Relaxed crystal structures

Li4ZnTeO6 (C2), relaxed in r2SCAN:
{"group": "C2", "cell": {"a": 5.196, "b": 8.915, "c": 5.14, "beta": 110.5}, "sites": [["Li", "2a", 0, 0, 0], ["Li", "2a", 0, 0.3247, 0], ["Li", "2a", 0, 0.6632, 0], ["Li", "2b", 0, 0.1622, 0.5], ["Zn", "2b", 0, 0.8302, 0.5], ["Te", "2b", 0, 0.4958, 0.5], ["O", "4c", 0.2285, 0.4945, 0.2751], ["O", "4c", 0.2267, 0.6507, 0.7359], ["O", "4c", 0.2342, 0.3441, 0.7356]]}

Mg2ZnTeO6 (P-1), relaxed in r2SCAN:
{"group": "P-1", "cell": {"a": 6.112, "b": 5.898, "c": 6.205, "alpha": 91.9, "beta": 90.51, "gamma": 88.3}, "sites": [["Zn", "2i", 0.2578, 0.4409, 0.9924], ["Mg", "2i", 0.4392, 0.9467, 0.2525], ["Mg", "2i", 0.9419, 0.251, 0.4382], ["Te", "1a", 0, 0, 0], ["Te", "1h", 0.5, 0.5, 0.5], ["O", "2i", 0.4634, 0.586, 0.2007], ["O", "2i", 0.5885, 0.1915, 0.4274], ["O", "2i", 0.2028, 0.4303, 0.5136], ["O", "2i", 0.2986, 0.0894, 0.9689], ["O", "2i", 0.082, 0.9466, 0.294], ["O", "2i", 0.942, 0.3095, 0.1007]]}

Mg2ZnTeO6 (Ibca), relaxed in r2SCAN:
{"group": "Ibca", "cell": {"a": 9.597, "b": 9.565, "c": 9.55}, "sites": [["Te", "8b", 0.25, 0.25, 0.25], ["Zn", "8c", 0.9641, 0, 0.25], ["Mg", "8d", 0.25, 0.9619, 0], ["Mg", "8e", 0, 0.25, 0.9613], ["O", "16f", 0.3766, 0.173, 0.3861], ["O", "16f", 0.3833, 0.3793, 0.1683], ["O", "16f", 0.1679, 0.3845, 0.3789]]}

Mg2ZnTeO6 (P-1), relaxed in PBE0:
{"group": "P-1", "cell": {"a": 6.107, "b": 5.898, "c": 6.206, "alpha": 91.92, "beta": 90.57, "gamma": 88.39}, "sites": [["Zn", "2i", 0.2577, 0.4413, 0.9926], ["Mg", "2i", 0.4395, 0.9466, 0.2526], ["Mg", "2i", 0.9421, 0.2511, 0.4384], ["Te", "1a", 0, 0, 0], ["Te", "1h", 0.5, 0.5, 0.5], ["O", "2i", 0.4643, 0.5852, 0.2022], ["O", "2i", 0.587, 0.1927, 0.4282], ["O", "2i", 0.2035, 0.4315, 0.5127], ["O", "2i", 0.2973, 0.0887, 0.9693], ["O", "2i", 0.0812, 0.9469, 0.2927], ["O", "2i", 0.9422, 0.3077, 0.0996]]}

Mg2ZnTeO6 (P1), relaxed in PBE0:
{"group": "P1", "cell": {"a": 6.049, "b": 6.018, "c": 6.089, "alpha": 90.9, "beta": 90.41, "gamma": 90.15}, "sites": [["Zn", "1a", 0.2515, 0.436, 0.9458], ["Zn", "1a", 0.4358, 0.9504, 0.2398], ["Mg", "1a", 0.9427, 0.2468, 0.4222], ["Mg", "1a", 0.7437, 0.5597, 0.0351], ["Mg", "1a", 0.5607, 0.0496, 0.7334], ["Mg", "1a", 0.0517, 0.7427, 0.548], ["Te", "1a", -0.0031, -0.0041, -0.0156], ["Te", "1a", 0.497, 0.4973, 0.4865], ["O", "1a", 0.4373, 0.5678, 0.1861], ["O", "1a", 0.5767, 0.1947, 0.4199], ["O", "1a", 0.1973, 0.4268, 0.5413], ["O", "1a", 0.562, 0.423, 0.7848], ["O", "1a", 0.4201, 0.7977, 0.5571], ["O", "1a", 0.7965, 0.566, 0.4205], ["O", "1a", 0.2952, 0.0872, 0.9384], ["O", "1a", 0.0839, 0.9477, 0.2823], ["O", "1a", 0.9442, 0.2945, 0.0784], ["O", "1a", 0.6959, 0.905, 0.0254], ["O", "1a", 0.9097, 0.0406, 0.6864], ["O", "1a", 0.0416, 0.6924, 0.8932]]}

Mg5CdTe2O12 (P1), relaxed in PBE0:
{"group": "P1", "cell": {"a": 6.186, "b": 6.104, "c": 6.067, "alpha": 90.24, "beta": 91.38, "gamma": 90.09}, "sites": [["Cd", "1a", 0.2515, 0.436, 0.9458], ["Mg", "1a", 0.4374, 0.9437, 0.2455], ["Mg", "1a", 0.9554, 0.2521, 0.4326], ["Mg", "1a", 0.7477, 0.5632, 0.0438], ["Mg", "1a", 0.5651, 0.0532, 0.7401], ["Mg", "1a", 0.0469, 0.7461, 0.5546], ["Te", "1a", -0.0072, -0.0026, -0.0053], ["Te", "1a", 0.5086, 0.5007, 0.4938], ["O", "1a", 0.4542, 0.5928, 0.1965], ["O", "1a", 0.561, 0.2013, 0.4201], ["O", "1a", 0.2084, 0.4431, 0.5428], ["O", "1a", 0.5812, 0.414, 0.79], ["O", "1a", 0.4441, 0.7973, 0.5681], ["O", "1a", 0.8051, 0.5577, 0.4291], ["O", "1a", 0.2914, 0.0632, 0.9471], ["O", "1a", 0.0884, 0.946, 0.2935], ["O", "1a", 0.9431, 0.2905, 0.0925], ["O", "1a", 0.6988, 0.9167, 0.0369], ["O", "1a", 0.9106, 0.0522, 0.6932], ["O", "1a", 0.0191, 0.7004, 0.8966]]}

Mg5CdTe2O12 (P1), relaxed in r2SCAN:
{"group": "P1", "cell": {"a": 6.181, "b": 6.109, "c": 6.076, "alpha": 90.33, "beta": 91.36, "gamma": 90.15}, "sites": [["Cd", "1a", 0.2515, 0.436, 0.9458], ["Mg", "1a", 0.4369, 0.9444, 0.2465], ["Mg", "1a", 0.953, 0.2521, 0.4331], ["Mg", "1a", 0.7481, 0.5646, 0.0458], ["Mg", "1a", 0.5653, 0.0539, 0.7414], ["Mg", "1a", 0.0503, 0.7473, 0.5562], ["Te", "1a", -0.0071, -0.0019, -0.0044], ["Te", "1a", 0.5088, 0.5014, 0.4948], ["O", "1a", 0.4531, 0.5945, 0.1972], ["O", "1a", 0.5648, 0.2011, 0.4199], ["O", "1a", 0.2074, 0.4407, 0.5442], ["O", "1a", 0.5832, 0.4139, 0.7916], ["O", "1a", 0.4401, 0.7986, 0.5706], ["O", "1a", 0.8063, 0.5613, 0.429], ["O", "1a", 0.2934, 0.0641, 0.9477], ["O", "1a", 0.0897, 0.9473, 0.2953], ["O", "1a", 0.9422, 0.2922, 0.0941], ["O", "1a", 0.6976, 0.9163, 0.0382], ["O", "1a", 0.9101, 0.0524, 0.6933], ["O", "1a", 0.0193, 0.7, 0.8967]]}

Mg7Zn2Te3O18 (C2/c), relaxed in r2SCAN:
{"group": "C2/c", "cell": {"a": 14.752, "b": 8.777, "c": 10.288, "beta": 94.29}, "sites": [["Te", "4b", 0, 0.5, 0.5], ["Te", "8f", 0.6617, 0.5009, 0.3], ["Mg", "4e", 0.5, 0.8141, 0.25], ["Mg", "8f", 0.8551, 0.6482, 0.2347], ["Mg", "8f", 0.5222, 0.3456, 0.0443], ["Mg", "8f", 0.6671, 0.7024, 0.0549], ["Zn", "8f", 0.7977, 0.6417, 0.5736], ["O", "8f", 0.9282, 0.666, 0.5648], ["O", "8f", 0.5954, 0.6585, 0.2073], ["O", "8f", 0.5992, 0.3463, 0.202], ["O", "8f", 0.7477, 0.4762, 0.6627], ["O", "8f", 0.9299, 0.4917, 0.3379], ["O", "8f", 0.5841, 0.4903, 0.4428], ["O", "8f", 0.9254, 0.3369, 0.5625], ["O", "8f", 0.7444, 0.6501, 0.3882], ["O", "8f", 0.7281, 0.336, 0.3853]]}

Mg5CdTe2O12 (P31), relaxed in r2SCAN:
{"group": "P3_1", "cell": {"a": 8.708, "c": 10.473}, "sites": [["Cd", "3a", 0.7038, 0.9297, 0.206], ["Mg", "3a", 0.8902, 0.627, 0.2046], ["Mg", "3a", 0.3998, 0.4406, 0.2059], ["Mg", "3a", 0.6284, 0.4003, 0.7782], ["Mg", "3a", 0.4435, 0.7086, 0.7815], ["Mg", "3a", 0.9293, 0.8888, 0.7855], ["Te", "3a", 0.669, 0.6647, -0.0092], ["Te", "3a", 0.6599, 0.6632, 0.4971], ["O", "3a", 0.6973, 0.8721, 0.4083], ["O", "3a", 0.8213, 0.6305, 0.3906], ["O", "3a", 0.4608, 0.4971, 0.395], ["O", "3a", 0.632, 0.4613, 0.5912], ["O", "3a", 0.4866, 0.6897, 0.5936], ["O", "3a", 0.8555, 0.8342, 0.5997], ["O", "3a", 0.8585, 0.8198, 0.1035], ["O", "3a", 0.6413, 0.4794, 0.1045], ["O", "3a", 0.4961, 0.6752, 0.0999], ["O", "3a", 0.495, 0.5177, 0.8661], ["O", "3a", 0.6979, 0.8561, 0.883], ["O", "3a", 0.8277, 0.6389, 0.8774]]}

Mg13Zn5Te6O36 (P1), relaxed in r2SCAN:
{"group": "P1", "cell": {"a": 6.049, "b": 8.608, "c": 13.486, "alpha": 108.82, "beta": 90.64, "gamma": 89.95}, "sites": [["Mg", "1a", 0.2515, 0.3087, 0.1273], ["Mg", "1a", 0.2505, 0.9766, 0.4619], ["Mg", "1a", 0.4363, 0.88, 0.0659], ["Mg", "1a", 0.4347, 0.2144, 0.7331], ["Mg", "1a", 0.9433, 0.6908, 0.563], ["Mg", "1a", 0.9455, 0.3553, 0.8965], ["Mg", "1a", 0.7463, 0.3581, 0.2065], ["Mg", "1a", 0.7466, 0.6915, 0.8716], ["Mg", "1a", 0.5614, 0.7876, 0.2666], ["Mg", "1a", 0.5624, 0.4541, 0.601], ["Mg", "1a", 0.0519, 0.3129, 0.4381], ["Mg", "1a", 0.0538, 0.9774, 0.7704], ["Mg", "1a", 0.0528, 0.6439, 0.1039], ["Zn", "1a", 0.2532, 0.6402, 0.799], ["Zn", "1a", 0.4361, 0.5527, 0.4028], ["Zn", "1a", 0.9538, 0.0233, 0.2307], ["Zn", "1a", 0.7446, 0.0282, 0.5351], ["Zn", "1a", 0.5612, 0.1148, 0.9307], ["Te", "1a", -0.0005, -0.0008, 0], ["Te", "1a", -0.0021, 0.668, 0.3333], ["Te", "1a", -0.0017, 0.3342, 0.6672], ["Te", "1a", 0.4984, 0.168, 0.3326], ["Te", "1a", 0.4986, 0.8341, 0.6666], ["Te", "1a", 0.5002, 0.4992, 0.0013], ["O", "1a", 0.4279, 0.3134, 0.2558], ["O", "1a", 0.4329, 0.9844, 0.5908], ["O", "1a", 0.4332, 0.6507, 0.9262], ["O", "1a", 0.565, 0.9889, 0.2095], ["O", "1a", 0.5784, 0.6557, 0.5435], ["O", "1a", 0.5744, 0.323, 0.8764], ["O", "1a", 0.1966, 0.0977, 0.3371], ["O", "1a", 0.198, 0.7668, 0.663], ["O", "1a", 0.1989, 0.4287, 0.0008], ["O", "1a", 0.5643, 0.684, 0.7427], ["O", "1a", 0.5663, 0.0167, 0.4074], ["O", "1a", 0.5684, 0.3539, 0.0785], ["O", "1a", 0.4191, 0.0123, 0.7898], ["O", "1a", 0.4242, 0.3446, 0.4576], ["O", "1a", 0.4239, 0.6776, 0.124], ["O", "1a", 0.7993, 0.9016, 0.67], ["O", "1a", 0.799, 0.24, 0.3325], ["O", "1a", 0.8006, 0.57, 1], ["O", "1a", 0.3022, 0.0747, 0.0156], ["O", "1a", 0.2969, 0.7458, 0.348], ["O", "1a", 0.2998, 0.4088, 0.6823], ["O", "1a", 0.092, 0.8667, 0.0829], ["O", "1a", 0.086, 0.5377, 0.4187], ["O", "1a", 0.0881, 0.2033, 0.7518], ["O", "1a", 0.9543, 0.1707, 0.1303], ["O", "1a", 0.9528, 0.8396, 0.4649], ["O", "1a", 0.9488, 0.5029, 0.7983], ["O", "1a", 0.7004, 0.9218, 0.9851], ["O", "1a", 0.6967, 0.2601, 0.652], ["O", "1a", 0.6949, 0.5933, 0.3175], ["O", "1a", 0.9111, 0.1301, 0.9151], ["O", "1a", 0.9092, 0.4651, 0.5824], ["O", "1a", 0.9064, 0.7974, 0.2469], ["O", "1a", 0.0443, 0.8283, 0.8677], ["O", "1a", 0.0477, 0.1653, 0.5364], ["O", "1a", 0.0432, 0.4964, 0.2031]]}
